Relaxed structures from a DFT study of NO adsorbed on Ir(111) precovered with 9.7 O per nm²

They can include metastable forms and reference structures, such as a clean host or a free molecule. Learned potentials proposed many of the starting structures, and made any amorphous part.

A slab (Ir96NO11), relaxed in rev-vdW-DF2 with the first 64 atoms held:
108
Lattice="10.9144 0 0 -5.4572 9.4522 0 0 0 27.5" pbc="T T F"
Ir 1.364 0.788 6
Ir 4.093 0.788 6
Ir 6.822 0.788 6
Ir 9.55 0.788 6
Ir 0 3.151 6
Ir 2.729 3.151 6
Ir 5.457 3.151 6
Ir 8.186 3.151 6
Ir -1.364 5.514 6
Ir 1.364 5.514 6
Ir 4.093 5.514 6
Ir 6.822 5.514 6
Ir -2.729 7.877 6
Ir 0 7.877 6
Ir 2.729 7.877 6
Ir 5.457 7.877 6
Ir 0 0 8.228
Ir 2.729 0 8.228
Ir 5.457 0 8.228
Ir 8.186 0 8.228
Ir -1.364 2.363 8.228
Ir 1.364 2.363 8.228
Ir 4.093 2.363 8.228
Ir 6.822 2.363 8.228
Ir -2.729 4.726 8.228
Ir 0 4.726 8.228
Ir 2.729 4.726 8.228
Ir 5.457 4.726 8.228
Ir -4.093 7.089 8.228
Ir -1.364 7.089 8.228
Ir 1.364 7.089 8.228
Ir 4.093 7.089 8.228
Ir 0 1.575 10.456
Ir 2.729 1.575 10.456
Ir 5.457 1.575 10.456
Ir 8.186 1.575 10.456
Ir -1.364 3.938 10.456
Ir 1.364 3.938 10.456
Ir 4.093 3.938 10.456
Ir 6.822 3.938 10.456
Ir -2.729 6.301 10.456
Ir 0 6.301 10.456
Ir 2.729 6.301 10.456
Ir 5.457 6.301 10.456
Ir -4.093 8.665 10.456
Ir -1.364 8.665 10.456
Ir 1.364 8.665 10.456
Ir 4.093 8.665 10.456
Ir 1.364 0.788 12.684
Ir 4.093 0.788 12.684
Ir 6.822 0.788 12.684
Ir 9.55 0.788 12.684
Ir 0 3.151 12.684
Ir 2.729 3.151 12.684
Ir 5.457 3.151 12.684
Ir 8.186 3.151 12.684
Ir -1.364 5.514 12.684
Ir 1.364 5.514 12.684
Ir 4.093 5.514 12.684
Ir 6.822 5.514 12.684
Ir -2.729 7.877 12.684
Ir 0 7.877 12.684
Ir 2.729 7.877 12.684
Ir 5.457 7.877 12.684
Ir 0.002 0.016 14.877
Ir 5.461 0.015 14.879
Ir 1.368 2.344 14.906
Ir 4.107 2.359 14.879
Ir 6.823 2.359 14.938
Ir 9.534 2.37 14.904
Ir 0.028 4.739 14.904
Ir 2.732 4.73 14.933
Ir 5.434 4.741 14.916
Ir 8.187 4.702 14.899
Ir -4.076 7.08 14.875
Ir -1.378 7.096 14.904
Ir 1.368 7.089 14.932
Ir 4.09 7.084 14.939
Ir 2.73 9.42 14.911
Ir -2.726 9.451 14.927
Ir -1.411 3.902 17.143
Ir 1.369 3.969 17.121
Ir 4.1 3.966 17.148
Ir -2.724 6.337 17.148
Ir 0.029 6.276 17.126
Ir 5.453 6.31 17.145
Ir 1.387 8.636 17.149
Ir 4.1 8.638 17.145
Ir -4.073 8.668 17.111
Ir 0.044 1.547 17.153
Ir 2.663 1.513 17.177
Ir 8.207 1.618 17.152
Ir 6.87 3.926 17.154
Ir -1.433 8.618 17.174
Ir 5.433 1.555 17.26
Ir 2.742 6.301 17.395
O 9.566 0.782 18.433
O 2.71 3.146 18.416
O 0.005 3.157 18.425
O -1.356 5.496 18.428
O 6.835 5.519 18.438
O -0.001 7.841 18.424
O 5.516 7.904 18.45
O 4.013 0.73 18.477
O 6.896 0.756 18.451
O 5.477 3.216 18.456
N 2.748 6.284 19.166
O 2.776 6.268 20.319

A slab (Ir96NO11), relaxed in rev-vdW-DF2 with the first 64 atoms held:
108
Lattice="10.9144 0 0 -5.4572 9.4522 0 0 0 27.5" pbc="T T F"
Ir 1.364 0.788 6
Ir 4.093 0.788 6
Ir 6.822 0.788 6
Ir 9.55 0.788 6
Ir 0 3.151 6
Ir 2.729 3.151 6
Ir 5.457 3.151 6
Ir 8.186 3.151 6
Ir -1.364 5.514 6
Ir 1.364 5.514 6
Ir 4.093 5.514 6
Ir 6.822 5.514 6
Ir -2.729 7.877 6
Ir 0 7.877 6
Ir 2.729 7.877 6
Ir 5.457 7.877 6
Ir 0 0 8.228
Ir 2.729 0 8.228
Ir 5.457 0 8.228
Ir 8.186 0 8.228
Ir -1.364 2.363 8.228
Ir 1.364 2.363 8.228
Ir 4.093 2.363 8.228
Ir 6.822 2.363 8.228
Ir -2.729 4.726 8.228
Ir 0 4.726 8.228
Ir 2.729 4.726 8.228
Ir 5.457 4.726 8.228
Ir -4.093 7.089 8.228
Ir -1.364 7.089 8.228
Ir 1.364 7.089 8.228
Ir 4.093 7.089 8.228
Ir 0 1.575 10.456
Ir 2.729 1.575 10.456
Ir 5.457 1.575 10.456
Ir 8.186 1.575 10.456
Ir -1.364 3.938 10.456
Ir 1.364 3.938 10.456
Ir 4.093 3.938 10.456
Ir 6.822 3.938 10.456
Ir -2.729 6.301 10.456
Ir 0 6.301 10.456
Ir 2.729 6.301 10.456
Ir 5.457 6.301 10.456
Ir -4.093 8.665 10.456
Ir -1.364 8.665 10.456
Ir 1.364 8.665 10.456
Ir 4.093 8.665 10.456
Ir 1.364 0.788 12.684
Ir 4.093 0.788 12.684
Ir 6.822 0.788 12.684
Ir 9.55 0.788 12.684
Ir 0 3.151 12.684
Ir 2.729 3.151 12.684
Ir 5.457 3.151 12.684
Ir 8.186 3.151 12.684
Ir -1.364 5.514 12.684
Ir 1.364 5.514 12.684
Ir 4.093 5.514 12.684
Ir 6.822 5.514 12.684
Ir -2.729 7.877 12.684
Ir 0 7.877 12.684
Ir 2.729 7.877 12.684
Ir 5.457 7.877 12.684
Ir 0.021 0.006 14.9
Ir 5.445 0.02 14.912
Ir 1.365 2.345 14.909
Ir 6.824 2.339 14.911
Ir -1.365 2.379 14.886
Ir 4.089 2.364 14.85
Ir -2.725 4.724 14.933
Ir 0.01 4.734 14.93
Ir 2.736 4.73 14.937
Ir 5.456 4.73 14.915
Ir -4.076 7.076 14.875
Ir -1.361 7.11 14.88
Ir 1.368 7.071 14.906
Ir 4.073 7.092 14.907
Ir 2.731 9.444 14.914
Ir 2.729 0.001 14.95
Ir 1.391 3.975 17.122
Ir 6.777 4.014 17.141
Ir 0.058 6.316 17.144
Ir 5.465 6.291 17.082
Ir 4.055 8.634 17.12
Ir 1.397 8.674 17.088
Ir 0.033 1.51 17.187
Ir 8.146 1.487 17.172
Ir 2.69 1.557 17.197
Ir 5.496 1.592 17.193
Ir -1.342 3.926 17.188
Ir 4.122 3.978 17.156
Ir -2.76 6.268 17.169
Ir -4.115 8.686 17.17
Ir -1.333 8.661 17.235
Ir 2.743 6.303 17.333
O 0.051 3.127 18.426
O 8.13 3.12 18.371
O 2.739 3.202 18.425
O -1.338 5.535 18.445
O -2.78 7.843 18.442
O 5.411 7.801 18.43
O 9.528 0.728 18.472
O 4.107 0.828 18.466
O 5.48 3.212 18.474
O 0.135 7.89 18.462
N 2.779 6.329 19.111
O 2.82 6.334 20.264

A slab (Ir96NO11), relaxed in rev-vdW-DF2 with the first 64 atoms held:
108
Lattice="10.9144 0 0 -5.4572 9.4522 0 0 0 27.5" pbc="T T F"
Ir 1.364 0.788 6
Ir 4.093 0.788 6
Ir 6.822 0.788 6
Ir 9.55 0.788 6
Ir 0 3.151 6
Ir 2.729 3.151 6
Ir 5.457 3.151 6
Ir 8.186 3.151 6
Ir -1.364 5.514 6
Ir 1.364 5.514 6
Ir 4.093 5.514 6
Ir 6.822 5.514 6
Ir -2.729 7.877 6
Ir 0 7.877 6
Ir 2.729 7.877 6
Ir 5.457 7.877 6
Ir 0 0 8.228
Ir 2.729 0 8.228
Ir 5.457 0 8.228
Ir 8.186 0 8.228
Ir -1.364 2.363 8.228
Ir 1.364 2.363 8.228
Ir 4.093 2.363 8.228
Ir 6.822 2.363 8.228
Ir -2.729 4.726 8.228
Ir 0 4.726 8.228
Ir 2.729 4.726 8.228
Ir 5.457 4.726 8.228
Ir -4.093 7.089 8.228
Ir -1.364 7.089 8.228
Ir 1.364 7.089 8.228
Ir 4.093 7.089 8.228
Ir 0 1.575 10.456
Ir 2.729 1.575 10.456
Ir 5.457 1.575 10.456
Ir 8.186 1.575 10.456
Ir -1.364 3.938 10.456
Ir 1.364 3.938 10.456
Ir 4.093 3.938 10.456
Ir 6.822 3.938 10.456
Ir -2.729 6.301 10.456
Ir 0 6.301 10.456
Ir 2.729 6.301 10.456
Ir 5.457 6.301 10.456
Ir -4.093 8.665 10.456
Ir -1.364 8.665 10.456
Ir 1.364 8.665 10.456
Ir 4.093 8.665 10.456
Ir 1.364 0.788 12.684
Ir 4.093 0.788 12.684
Ir 6.822 0.788 12.684
Ir 9.55 0.788 12.684
Ir 0 3.151 12.684
Ir 2.729 3.151 12.684
Ir 5.457 3.151 12.684
Ir 8.186 3.151 12.684
Ir -1.364 5.514 12.684
Ir 1.364 5.514 12.684
Ir 4.093 5.514 12.684
Ir 6.822 5.514 12.684
Ir -2.729 7.877 12.684
Ir 0 7.877 12.684
Ir 2.729 7.877 12.684
Ir 5.457 7.877 12.684
Ir 5.461 0.002 14.841
Ir -0.001 0.012 14.883
Ir 1.367 2.345 14.913
Ir -1.347 2.371 14.912
Ir 4.082 2.354 14.873
Ir 6.828 2.358 14.925
Ir -2.713 4.718 14.888
Ir 2.713 4.739 14.909
Ir 5.457 4.718 14.91
Ir -4.075 7.101 14.901
Ir -1.378 7.101 14.909
Ir 1.368 7.065 14.909
Ir 4.093 7.085 14.923
Ir 2.727 9.438 14.914
Ir -2.722 9.45 14.948
Ir 0.005 4.725 14.951
Ir 5.484 1.573 17.096
Ir 4.114 3.953 17.076
Ir 5.428 6.243 17.108
Ir 0.048 6.325 17.137
Ir 4.048 8.631 17.128
Ir 1.368 8.662 17.085
Ir 8.08 1.486 17.158
Ir 2.767 1.597 17.235
Ir -1.382 3.924 17.235
Ir 6.725 3.89 17.159
Ir 1.4 3.992 17.151
Ir -2.738 6.344 17.173
Ir -4.039 8.611 17.178
Ir -1.353 8.643 17.191
Ir -0.016 1.551 17.266
Ir 2.73 6.3 17.343
O 8.08 3.079 18.421
O 6.775 5.472 18.438
O -1.358 5.569 18.44
O 5.421 7.814 18.394
O 1.397 0.708 18.469
O 9.43 0.722 18.462
O 4.224 0.819 18.458
O 0.058 3.206 18.477
O 2.821 3.257 18.46
O 0.093 7.902 18.461
N 2.748 6.319 19.119
O 2.757 6.334 20.273

A slab (Ir96NO11), relaxed in rev-vdW-DF2 with the first 64 atoms held:
108
Lattice="10.9144 0 0 -5.4572 9.4522 0 0 0 27.5" pbc="T T F"
Ir 1.364 0.788 6
Ir 4.093 0.788 6
Ir 6.822 0.788 6
Ir 9.55 0.788 6
Ir 0 3.151 6
Ir 2.729 3.151 6
Ir 5.457 3.151 6
Ir 8.186 3.151 6
Ir -1.364 5.514 6
Ir 1.364 5.514 6
Ir 4.093 5.514 6
Ir 6.822 5.514 6
Ir -2.729 7.877 6
Ir 0 7.877 6
Ir 2.729 7.877 6
Ir 5.457 7.877 6
Ir 0 0 8.228
Ir 2.729 0 8.228
Ir 5.457 0 8.228
Ir 8.186 0 8.228
Ir -1.364 2.363 8.228
Ir 1.364 2.363 8.228
Ir 4.093 2.363 8.228
Ir 6.822 2.363 8.228
Ir -2.729 4.726 8.228
Ir 0 4.726 8.228
Ir 2.729 4.726 8.228
Ir 5.457 4.726 8.228
Ir -4.093 7.089 8.228
Ir -1.364 7.089 8.228
Ir 1.364 7.089 8.228
Ir 4.093 7.089 8.228
Ir 0 1.575 10.456
Ir 2.729 1.575 10.456
Ir 5.457 1.575 10.456
Ir 8.186 1.575 10.456
Ir -1.364 3.938 10.456
Ir 1.364 3.938 10.456
Ir 4.093 3.938 10.456
Ir 6.822 3.938 10.456
Ir -2.729 6.301 10.456
Ir 0 6.301 10.456
Ir 2.729 6.301 10.456
Ir 5.457 6.301 10.456
Ir -4.093 8.665 10.456
Ir -1.364 8.665 10.456
Ir 1.364 8.665 10.456
Ir 4.093 8.665 10.456
Ir 1.364 0.788 12.684
Ir 4.093 0.788 12.684
Ir 6.822 0.788 12.684
Ir 9.55 0.788 12.684
Ir 0 3.151 12.684
Ir 2.729 3.151 12.684
Ir 5.457 3.151 12.684
Ir 8.186 3.151 12.684
Ir -1.364 5.514 12.684
Ir 1.364 5.514 12.684
Ir 4.093 5.514 12.684
Ir 6.822 5.514 12.684
Ir -2.729 7.877 12.684
Ir 0 7.877 12.684
Ir 2.729 7.877 12.684
Ir 5.457 7.877 12.684
Ir 6.82 2.36 14.849
Ir 5.439 0.007 14.912
Ir 9.552 2.347 14.927
Ir 1.368 2.379 14.88
Ir 4.098 2.362 14.934
Ir -0.014 4.732 14.914
Ir 2.736 4.705 14.901
Ir 5.479 4.718 14.878
Ir 8.183 4.722 14.943
Ir -1.352 7.08 14.882
Ir 1.375 7.088 14.93
Ir 4.079 7.104 14.908
Ir 6.813 7.088 14.923
Ir -2.71 9.446 14.879
Ir 5.456 9.447 14.929
Ir 2.733 9.45 14.939
Ir 0.018 1.525 17.128
Ir 2.756 1.585 17.119
Ir 2.768 6.325 17.119
Ir 5.466 6.295 17.087
Ir -4.111 8.64 17.132
Ir 1.391 8.659 17.131
Ir 5.392 1.549 17.195
Ir 8.183 1.548 17.155
Ir -1.375 3.904 17.19
Ir 1.435 3.909 17.167
Ir 4.059 3.902 17.168
Ir 6.798 3.957 17.195
Ir -2.839 6.304 17.172
Ir -0.006 6.31 17.211
Ir -1.387 8.701 17.178
Ir 4.095 8.659 17.367
O 1.412 0.782 18.426
O 6.821 0.759 18.435
O 0.044 3.102 18.423
O -1.44 5.521 18.403
O 1.44 5.499 18.447
O 4.149 5.55 18.433
O 0.017 7.923 18.45
O 8.17 3.112 18.46
O 5.421 3.152 18.47
O -2.786 7.87 18.472
N 4.129 8.621 19.14
O 4.151 8.591 20.293

A slab (Ir96NO11), relaxed in rev-vdW-DF2 with the first 64 atoms held:
108
Lattice="10.9144 0 0 -5.4572 9.4522 0 0 0 27.5" pbc="T T F"
Ir 1.364 0.788 6
Ir 4.093 0.788 6
Ir 6.822 0.788 6
Ir 9.55 0.788 6
Ir 0 3.151 6
Ir 2.729 3.151 6
Ir 5.457 3.151 6
Ir 8.186 3.151 6
Ir -1.364 5.514 6
Ir 1.364 5.514 6
Ir 4.093 5.514 6
Ir 6.822 5.514 6
Ir -2.729 7.877 6
Ir 0 7.877 6
Ir 2.729 7.877 6
Ir 5.457 7.877 6
Ir 0 0 8.228
Ir 2.729 0 8.228
Ir 5.457 0 8.228
Ir 8.186 0 8.228
Ir -1.364 2.363 8.228
Ir 1.364 2.363 8.228
Ir 4.093 2.363 8.228
Ir 6.822 2.363 8.228
Ir -2.729 4.726 8.228
Ir 0 4.726 8.228
Ir 2.729 4.726 8.228
Ir 5.457 4.726 8.228
Ir -4.093 7.089 8.228
Ir -1.364 7.089 8.228
Ir 1.364 7.089 8.228
Ir 4.093 7.089 8.228
Ir 0 1.575 10.456
Ir 2.729 1.575 10.456
Ir 5.457 1.575 10.456
Ir 8.186 1.575 10.456
Ir -1.364 3.938 10.456
Ir 1.364 3.938 10.456
Ir 4.093 3.938 10.456
Ir 6.822 3.938 10.456
Ir -2.729 6.301 10.456
Ir 0 6.301 10.456
Ir 2.729 6.301 10.456
Ir 5.457 6.301 10.456
Ir -4.093 8.665 10.456
Ir -1.364 8.665 10.456
Ir 1.364 8.665 10.456
Ir 4.093 8.665 10.456
Ir 1.364 0.788 12.684
Ir 4.093 0.788 12.684
Ir 6.822 0.788 12.684
Ir 9.55 0.788 12.684
Ir 0 3.151 12.684
Ir 2.729 3.151 12.684
Ir 5.457 3.151 12.684
Ir 8.186 3.151 12.684
Ir -1.364 5.514 12.684
Ir 1.364 5.514 12.684
Ir 4.093 5.514 12.684
Ir 6.822 5.514 12.684
Ir -2.729 7.877 12.684
Ir 0 7.877 12.684
Ir 2.729 7.877 12.684
Ir 5.457 7.877 12.684
Ir 5.481 0.014 14.919
Ir -1.341 2.372 14.905
Ir 1.376 2.376 14.906
Ir 4.081 2.351 14.887
Ir 6.818 2.365 14.912
Ir -0.012 4.722 14.937
Ir 2.738 4.737 14.913
Ir 5.442 4.734 14.896
Ir 8.175 4.711 14.894
Ir -4.074 7.102 14.902
Ir -1.369 7.081 14.929
Ir 1.344 7.084 14.888
Ir 4.087 7.067 14.903
Ir -2.728 9.447 14.924
Ir 2.724 9.45 14.919
Ir 5.431 9.438 14.88
Ir 0.002 1.535 17.075
Ir 6.834 3.931 17.11
Ir -1.407 8.624 17.145
Ir 4.073 8.707 17.145
Ir 2.734 1.588 17.208
Ir 5.533 1.58 17.185
Ir 8.216 1.558 17.155
Ir 1.324 3.908 17.154
Ir 4.12 3.996 17.184
Ir -2.737 6.327 17.152
Ir 0.03 6.278 17.198
Ir 2.796 6.296 17.179
Ir 5.418 6.271 17.152
Ir -4.064 8.641 17.162
Ir 1.409 8.733 17.185
Ir -1.35 3.791 17.254
O 4.141 0.747 18.419
O 2.72 3.189 18.437
O -1.394 5.455 18.426
O 1.403 5.48 18.439
O 6.831 5.514 18.43
O 0.005 7.916 18.412
O 5.45 7.882 18.414
O 1.282 0.785 18.453
O 5.516 3.15 18.466
O 2.759 7.915 18.477
N 8.777 2.623 18.735
O 8.682 2.687 19.91

A slab (Ir96O10), relaxed in rev-vdW-DF2 with the first 64 atoms held:
106
Lattice="10.9144 0 0 -5.4572 9.4522 0 0 0 27.5" pbc="T T F"
Ir 1.364 0.788 6
Ir 4.093 0.788 6
Ir 6.822 0.788 6
Ir 9.55 0.788 6
Ir 0 3.151 6
Ir 2.729 3.151 6
Ir 5.457 3.151 6
Ir 8.186 3.151 6
Ir -1.364 5.514 6
Ir 1.364 5.514 6
Ir 4.093 5.514 6
Ir 6.822 5.514 6
Ir -2.729 7.877 6
Ir 0 7.877 6
Ir 2.729 7.877 6
Ir 5.457 7.877 6
Ir 0 0 8.228
Ir 2.729 0 8.228
Ir 5.457 0 8.228
Ir 8.186 0 8.228
Ir -1.364 2.363 8.228
Ir 1.364 2.363 8.228
Ir 4.093 2.363 8.228
Ir 6.822 2.363 8.228
Ir -2.729 4.726 8.228
Ir 0 4.726 8.228
Ir 2.729 4.726 8.228
Ir 5.457 4.726 8.228
Ir -4.093 7.089 8.228
Ir -1.364 7.089 8.228
Ir 1.364 7.089 8.228
Ir 4.093 7.089 8.228
Ir 0 1.575 10.456
Ir 2.729 1.575 10.456
Ir 5.457 1.575 10.456
Ir 8.186 1.575 10.456
Ir -1.364 3.938 10.456
Ir 1.364 3.938 10.456
Ir 4.093 3.938 10.456
Ir 6.822 3.938 10.456
Ir -2.729 6.301 10.456
Ir 0 6.301 10.456
Ir 2.729 6.301 10.456
Ir 5.457 6.301 10.456
Ir -4.093 8.665 10.456
Ir -1.364 8.665 10.456
Ir 1.364 8.665 10.456
Ir 4.093 8.665 10.456
Ir 1.364 0.788 12.684
Ir 4.093 0.788 12.684
Ir 6.822 0.788 12.684
Ir 9.55 0.788 12.684
Ir 0 3.151 12.684
Ir 2.729 3.151 12.684
Ir 5.457 3.151 12.684
Ir 8.186 3.151 12.684
Ir -1.364 5.514 12.684
Ir 1.364 5.514 12.684
Ir 4.093 5.514 12.684
Ir 6.822 5.514 12.684
Ir -2.729 7.877 12.684
Ir 0 7.877 12.684
Ir 2.729 7.877 12.684
Ir 5.457 7.877 12.684
Ir 5.458 0.003 14.849
Ir 0 0.017 14.893
Ir 1.365 2.342 14.921
Ir -1.35 2.374 14.912
Ir 4.082 2.352 14.88
Ir 6.828 2.359 14.927
Ir -2.713 4.72 14.891
Ir 2.713 4.716 14.878
Ir 5.464 4.722 14.914
Ir -4.073 7.103 14.907
Ir -1.382 7.101 14.918
Ir 1.348 7.077 14.877
Ir 4.113 7.098 14.907
Ir 2.732 9.442 14.918
Ir 0.003 4.723 14.954
Ir -2.723 9.449 14.953
Ir 2.728 6.3 17.049
Ir 5.482 1.571 17.095
Ir 4.098 3.978 17.078
Ir 5.386 6.249 17.134
Ir 1.383 8.641 17.094
Ir 8.077 1.484 17.156
Ir 2.769 1.609 17.247
Ir -1.373 3.924 17.232
Ir 6.718 3.89 17.158
Ir 1.417 4.029 17.181
Ir 0.084 6.322 17.159
Ir -2.738 6.355 17.174
Ir -4.055 8.605 17.186
Ir -1.349 8.64 17.201
Ir 4.022 8.6 17.162
Ir 0 1.549 17.252
O 9.436 0.716 18.447
O 8.081 3.082 18.415
O 6.764 5.484 18.422
O -1.344 5.577 18.425
O 5.409 7.81 18.422
O 1.397 0.708 18.468
O 4.225 0.818 18.46
O 0.072 3.209 18.467
O 2.826 3.277 18.473
O 0.105 7.898 18.469
